Relaxed structures: P63/mmc BN(0001) on R-3m NiCl2(0001)

13 cells of BN(0001) on 7 of NiCl2(0001), with [52-70] along [1-540]; the film is strained by +1.1% and +1.1% in the plane and +0.5% along its normal. The learned potential PET-MAD placed the film on the substrate, for up to three pairs of terminations. DFT then relaxed up to 6 Å on each side of the interface, with the rest of the substrate held and the rest of the film rigid, and the same atoms of each slab alone.

The interface (78 B, 56 Cl, 78 N and 28 Ni atoms), relaxed in r2SCAN+rVV10:
240
Lattice="-1.723 8.9528 0 -6.8919 -5.9685 0 0 0 53.76" pbc="T T F"
Cl -6.892 -3.979 7.019
Cl -5.169 -0.995 7.019
Cl -1.723 -0.995 7.019
Cl -6.892 1.989 7.019
Cl -3.446 1.989 7.019
Cl -5.169 4.974 7.019
Cl -1.723 4.974 7.019
Ni -5.169 -2.984 8.338
Ni -6.892 0 8.338
Ni -3.446 0 8.338
Ni 0 0 8.338
Ni -5.169 2.984 8.338
Ni -1.723 2.984 8.338
Ni -3.446 5.968 8.338
Cl -6.892 -1.99 9.657
Cl -3.446 -1.99 9.657
Cl -5.169 0.995 9.657
Cl -1.723 0.995 9.657
Cl -6.892 3.979 9.657
Cl -3.446 3.979 9.657
Cl -1.723 6.963 9.657
Cl -5.169 -2.984 12.718
Cl -6.892 0 12.718
Cl -3.446 0 12.718
Cl 0 0 12.718
Cl -5.169 2.984 12.718
Cl -1.723 2.984 12.718
Cl -3.446 5.968 12.718
Ni -6.892 -1.99 14.037
Ni -3.446 -1.99 14.037
Ni -5.169 0.995 14.037
Ni -1.723 0.995 14.037
Ni -6.892 3.979 14.037
Ni -3.446 3.979 14.037
Ni -1.723 6.963 14.037
Cl -6.892 -3.979 15.355
Cl -5.169 -0.995 15.355
Cl -1.723 -0.995 15.355
Cl -6.892 1.989 15.355
Cl -3.446 1.989 15.355
Cl -5.169 4.974 15.355
Cl -1.723 4.974 15.355
Cl -6.892 -1.99 18.416
Cl -3.446 -1.99 18.416
Cl -5.169 0.995 18.416
Cl -1.723 0.995 18.416
Cl -6.892 3.979 18.416
Cl -3.446 3.979 18.416
Cl -1.723 6.963 18.416
Ni -6.892 -3.979 19.735
Ni -5.169 -0.995 19.735
Ni -1.723 -0.995 19.735
Ni -6.892 1.989 19.735
Ni -3.446 1.989 19.735
Ni -5.169 4.974 19.735
Ni -1.723 4.974 19.735
Cl -5.169 -2.984 21.054
Cl -6.892 0 21.054
Cl -3.446 0 21.054
Cl 0 0 21.054
Cl -5.169 2.984 21.054
Cl -1.723 2.984 21.054
Cl -3.446 5.968 21.054
Cl -6.892 -3.978 24.113
Cl -5.169 -0.995 24.111
Cl -1.723 -0.995 24.112
Cl -6.892 1.989 24.113
Cl -3.446 1.989 24.114
Cl -5.168 4.973 24.113
Cl -1.723 4.974 24.114
Ni -5.168 -2.984 25.431
Ni -6.891 0 25.431
Ni -3.446 0 25.431
Ni -0.001 0.001 25.43
Ni -5.17 2.984 25.432
Ni -1.723 2.984 25.432
Ni -3.446 5.97 25.432
Cl -3.445 3.979 26.75
Cl -6.889 -1.99 26.75
Cl -3.447 -1.987 26.751
Cl -5.169 0.994 26.751
Cl -1.722 0.994 26.752
Cl -6.895 3.978 26.751
Cl -1.722 6.966 26.75
N -6.881 -4.371 30.021
B -5.555 -3.759 30.035
N -5.423 -2.305 30.033
B -4.096 -1.693 30.041
B -6.616 -1.463 30.037
N -1.446 -0.469 30.028
N -3.964 -0.239 30.031
N -6.483 -0.009 30.031
B -0.121 0.144 30.024
B -2.639 0.374 30.033
B -5.157 0.603 30.035
B -7.676 0.832 30.038
N -2.508 1.828 30.043
N -5.025 2.058 30.048
N -7.543 2.286 30.026
B -1.182 2.44 30.038
B -6.218 2.9 30.044
N -1.05 3.893 30.05
B -3.7 2.671 30.061
N -3.567 4.124 30.084
N -6.084 4.354 30.054
B -2.242 4.735 30.068
B -4.759 4.965 30.071
N -2.109 6.188 30.058
N -4.626 6.418 30.061
B -3.302 7.03 30.051
B -6.906 -4.366 33.369
N -5.58 -3.754 33.367
B -2.929 -2.529 33.37
B -5.448 -2.3 33.368
N -4.122 -1.688 33.368
N -6.641 -1.458 33.367
B -1.472 -0.463 33.369
B -3.99 -0.234 33.369
B -6.508 -0.005 33.368
N -0.147 0.149 33.367
N -2.665 0.378 33.369
N -5.183 0.608 33.367
N -7.701 0.837 33.368
B -2.532 1.832 33.37
B -5.051 2.062 33.369
B -7.568 2.291 33.369
N -1.206 2.444 33.368
N -3.725 2.674 33.37
N -6.243 2.903 33.369
B -1.074 3.898 33.369
B -3.593 4.128 33.37
B -6.11 4.357 33.369
N -2.267 4.74 33.37
N -4.785 4.97 33.37
B -2.135 6.193 33.37
N -3.327 7.036 33.369
N -6.91 -4.364 36.627
B -5.585 -3.752 36.627
N -2.934 -2.528 36.627
N -5.452 -2.298 36.627
B -4.127 -1.686 36.627
B -6.645 -1.456 36.627
N -1.476 -0.462 36.627
N -3.994 -0.232 36.627
N -6.513 -0.003 36.627
B -0.151 0.151 36.627
B -2.669 0.38 36.627
B -5.187 0.61 36.627
B -7.705 0.839 36.627
N -2.537 1.834 36.627
N -5.055 2.063 36.627
N -7.573 2.293 36.627
B -1.211 2.446 36.627
B -3.729 2.676 36.627
B -6.248 2.905 36.627
N -1.079 3.9 36.627
N -3.597 4.13 36.627
N -6.115 4.359 36.627
B -2.272 4.742 36.627
B -4.79 4.971 36.627
N -2.139 6.196 36.627
B -3.332 7.037 36.627
B -6.91 -4.364 39.881
N -5.585 -3.752 39.881
B -2.934 -2.528 39.881
B -5.452 -2.298 39.881
N -4.127 -1.686 39.881
N -6.645 -1.456 39.881
B -1.476 -0.462 39.881
B -3.994 -0.232 39.881
B -6.513 -0.003 39.881
N -0.151 0.151 39.881
N -2.669 0.38 39.881
N -5.187 0.61 39.881
N -7.705 0.839 39.881
B -2.537 1.834 39.881
B -5.055 2.063 39.881
B -7.573 2.293 39.881
N -1.211 2.446 39.881
N -3.729 2.676 39.881
N -6.248 2.905 39.881
B -1.079 3.9 39.881
B -3.597 4.13 39.881
B -6.115 4.359 39.881
N -2.272 4.742 39.881
N -4.79 4.971 39.881
B -2.139 6.196 39.881
N -3.332 7.037 39.881
N -6.907 -4.373 43.266
B -5.582 -3.76 43.267
N -2.931 -2.536 43.266
N -5.449 -2.307 43.266
B -4.124 -1.694 43.267
B -6.642 -1.465 43.267
N -1.473 -0.47 43.266
N -3.991 -0.241 43.266
N -6.509 -0.011 43.266
B -0.148 0.142 43.267
B -2.666 0.372 43.267
B -5.184 0.601 43.267
B -7.702 0.831 43.267
N -2.533 1.825 43.266
N -5.051 2.055 43.266
N -7.57 2.284 43.266
B -1.208 2.438 43.267
B -3.726 2.667 43.267
B -6.244 2.897 43.267
N -1.075 3.891 43.266
N -3.594 4.121 43.266
N -6.112 4.35 43.266
B -2.268 4.734 43.267
B -4.786 4.963 43.267
N -2.136 6.187 43.266
B -3.329 7.029 43.267
B -6.9 -4.35 46.616
N -5.575 -3.738 46.618
B -2.924 -2.513 46.616
B -5.442 -2.284 46.616
N -4.117 -1.672 46.618
N -6.635 -1.442 46.618
B -1.466 -0.447 46.616
B -3.984 -0.218 46.616
B -6.503 0.012 46.616
N -0.141 0.165 46.618
N -2.659 0.394 46.618
N -5.177 0.624 46.618
N -7.696 0.854 46.618
B -2.526 1.848 46.616
B -5.045 2.078 46.616
B -7.563 2.308 46.616
N -1.201 2.46 46.618
N -3.719 2.69 46.618
N -6.238 2.92 46.618
B -1.069 3.914 46.616
B -3.587 4.144 46.616
B -6.105 4.374 46.616
N -2.262 4.756 46.618
N -4.78 4.986 46.618
B -2.129 6.21 46.616
N -3.322 7.052 46.618

The strained slab of P63/mmc BN(0001) alone (78 B and 78 N atoms), relaxed in r2SCAN+rVV10:
156
Lattice="-1.723 8.9528 0 -6.8919 -5.9685 0 0 0 30.24" pbc="T T F"
N -6.892 -4.362 6.757
B -5.566 -3.75 6.758
N -2.916 -2.526 6.757
N -5.434 -2.296 6.757
B -4.108 -1.684 6.758
B -6.626 -1.455 6.758
N -1.458 -0.46 6.757
N -3.976 -0.23 6.757
N -6.494 -0.001 6.757
B -0.132 0.153 6.758
B -2.65 0.382 6.758
B -5.168 0.611 6.758
B -7.687 0.841 6.758
N -2.518 1.836 6.757
N -5.037 2.065 6.757
N -7.555 2.295 6.757
B -1.193 2.448 6.758
B -3.711 2.678 6.758
B -6.229 2.907 6.758
N -1.06 3.902 6.757
N -3.578 4.131 6.757
N -6.097 4.361 6.757
B -2.253 4.744 6.758
B -4.771 4.973 6.758
N -2.121 6.198 6.757
B -3.313 7.039 6.758
B -6.91 -4.366 10.109
N -5.585 -3.753 10.109
B -2.934 -2.529 10.108
B -5.452 -2.299 10.108
N -4.127 -1.687 10.109
N -6.645 -1.458 10.109
B -1.476 -0.464 10.109
B -3.995 -0.233 10.109
B -6.512 -0.004 10.109
N -0.15 0.149 10.109
N -2.669 0.378 10.109
N -5.187 0.609 10.109
N -7.705 0.838 10.109
B -2.537 1.832 10.109
B -5.055 2.062 10.108
B -7.572 2.291 10.109
N -1.211 2.444 10.109
N -3.729 2.674 10.109
N -6.247 2.905 10.109
B -1.079 3.898 10.109
B -3.597 4.128 10.109
B -6.114 4.358 10.109
N -2.272 4.74 10.109
N -4.789 4.97 10.109
B -2.138 6.194 10.109
N -3.331 7.036 10.109
N -6.908 -4.362 13.493
B -5.583 -3.75 13.493
N -2.932 -2.525 13.493
N -5.45 -2.296 13.493
B -4.125 -1.684 13.493
B -6.643 -1.454 13.493
N -1.474 -0.459 13.493
N -3.992 -0.23 13.493
N -6.511 0 13.493
B -0.149 0.153 13.493
B -2.667 0.382 13.493
B -5.185 0.612 13.493
B -7.703 0.841 13.493
N -2.534 1.836 13.493
N -5.053 2.066 13.493
N -7.571 2.295 13.493
B -1.209 2.448 13.493
B -3.727 2.678 13.493
B -6.245 2.908 13.493
N -1.077 3.902 13.493
N -3.595 4.132 13.493
N -6.113 4.361 13.493
B -2.269 4.744 13.493
B -4.788 4.974 13.493
N -2.137 6.198 13.493
B -3.33 7.04 13.493
B -6.908 -4.362 16.746
N -5.583 -3.75 16.746
B -2.932 -2.525 16.746
B -5.45 -2.296 16.746
N -4.125 -1.684 16.746
N -6.643 -1.454 16.746
B -1.474 -0.459 16.746
B -3.992 -0.23 16.746
B -6.511 0 16.746
N -0.149 0.153 16.746
N -2.667 0.382 16.746
N -5.185 0.612 16.746
N -7.703 0.841 16.746
B -2.534 1.836 16.746
B -5.053 2.066 16.746
B -7.571 2.295 16.746
N -1.209 2.448 16.746
N -3.727 2.678 16.746
N -6.245 2.908 16.746
B -1.077 3.902 16.746
B -3.595 4.132 16.746
B -6.113 4.361 16.746
N -2.269 4.744 16.746
N -4.788 4.974 16.746
B -2.137 6.198 16.746
N -3.33 7.04 16.746
N -6.905 -4.371 20.132
B -5.58 -3.758 20.132
N -2.929 -2.534 20.132
N -5.447 -2.305 20.132
B -4.122 -1.692 20.132
B -6.64 -1.462 20.132
N -1.471 -0.468 20.132
N -3.989 -0.238 20.132
N -6.507 -0.009 20.132
B -0.146 0.145 20.132
B -2.664 0.374 20.132
B -5.182 0.604 20.132
B -7.7 0.833 20.132
N -2.531 1.828 20.132
N -5.049 2.057 20.132
N -7.568 2.287 20.132
B -1.206 2.44 20.132
B -3.724 2.67 20.132
B -6.242 2.899 20.132
N -1.073 3.894 20.132
N -3.591 4.123 20.132
N -6.11 4.353 20.132
B -2.266 4.736 20.132
B -4.784 4.965 20.132
N -2.134 6.189 20.132
B -3.326 7.031 20.132
B -6.898 -4.347 23.482
N -5.573 -3.735 23.483
B -2.922 -2.511 23.482
B -5.44 -2.281 23.482
N -4.115 -1.669 23.483
N -6.633 -1.44 23.483
B -1.464 -0.445 23.482
B -3.982 -0.215 23.482
B -6.5 0.014 23.482
N -0.139 0.167 23.483
N -2.657 0.397 23.483
N -5.175 0.626 23.483
N -7.694 0.856 23.483
B -2.524 1.851 23.482
B -5.043 2.08 23.482
B -7.561 2.31 23.482
N -1.199 2.463 23.483
N -3.717 2.692 23.483
N -6.236 2.922 23.483
B -1.067 3.917 23.482
B -3.585 4.146 23.482
B -6.103 4.376 23.482
N -2.26 4.758 23.483
N -4.778 4.988 23.483
B -2.127 6.212 23.482
N -3.32 7.054 23.483
